Relaxed structures: monolayer PtTe2 on Hf(10-10)

The learned potential PET-MAD placed the sheet on the contact. DFT then relaxed the sheet and the contact's outer planes.

The sheet on a slab of the contact (Hf56Pt8Te16), relaxed in r2SCAN+rVV10:
80
Lattice="-1.9793 10.2847 0 -9.8965 -3.4282 0 0 0 28.631" pbc="T T F"
Hf -7.917 -1.959 7.057
Hf -9.896 0.49 7.057
Hf -3.959 0.98 7.057
Hf -5.938 3.428 7.057
Hf -7.917 5.877 7.057
Hf -1.979 6.367 7.057
Hf -3.959 8.816 7.057
Hf -4.948 -1.714 8
Hf -6.928 0.735 8
Hf -0.99 1.224 8
Hf -8.907 3.183 8
Hf -2.969 3.673 8
Hf -10.886 5.632 8
Hf -4.948 6.122 8
Hf -8.907 -0.735 9.756
Hf -2.969 -0.245 9.756
Hf -4.948 2.204 9.756
Hf -6.928 4.653 9.756
Hf -0.99 5.142 9.756
Hf -8.907 7.101 9.756
Hf -2.969 7.591 9.756
Hf -5.938 -0.49 10.791
Hf 0 0 10.791
Hf -7.917 1.959 10.791
Hf -1.979 2.449 10.791
Hf -9.896 4.408 10.791
Hf -3.959 4.898 10.791
Hf -5.938 7.346 10.791
Hf -7.917 -1.959 12.537
Hf -9.896 0.49 12.537
Hf -3.959 0.98 12.537
Hf -5.938 3.428 12.537
Hf -7.917 5.877 12.537
Hf -1.979 6.367 12.537
Hf -3.959 8.816 12.537
Hf -4.948 -1.714 13.613
Hf -6.928 0.735 13.613
Hf -0.99 1.224 13.613
Hf -8.907 3.183 13.613
Hf -2.969 3.673 13.613
Hf -10.886 5.632 13.613
Hf -4.948 6.122 13.613
Hf -8.85 -0.709 15.12
Hf -8.865 7.126 15.118
Hf -2.944 -0.299 15.2
Hf -1.014 5.147 15.228
Hf -6.921 4.594 15.269
Hf -3.02 7.615 15.363
Hf -5.021 2.112 15.504
Hf -9.97 4.434 16.215
Hf -9.602 -3.267 16.373
Hf -1.924 2.379 16.397
Hf -6.076 7.377 16.433
Hf -3.915 4.886 16.495
Hf -8.064 1.948 16.695
Hf -6.439 -0.858 17.237
Te -3.877 0.494 17.794
Te -9.264 -0.41 17.891
Te -6.206 3.9 17.946
Te -8.868 6.623 17.938
Te -3.896 7.225 18.264
Te -10.114 3.232 18.666
Te -2.296 3.781 18.858
Pt -6.276 1.469 18.966
Te -0.558 -0.085 19.144
Pt -6.179 8.404 19.122
Pt -8.337 -2.177 19.782
Pt -8.202 4.697 19.794
Pt -4.293 5.042 19.859
Pt -2.442 1.433 20.131
Te -6.234 -0.763 20.403
Pt -10.378 1.438 20.563
Te -6.367 6.319 20.833
Te -7.937 2.296 20.989
Te -4.604 2.67 21.113
Pt -2.435 8.45 21.056
Te -9.93 5.925 21.445
Te -10.134 -0.973 21.519
Te -2.85 -0.885 21.489
Te -2.589 5.993 21.848
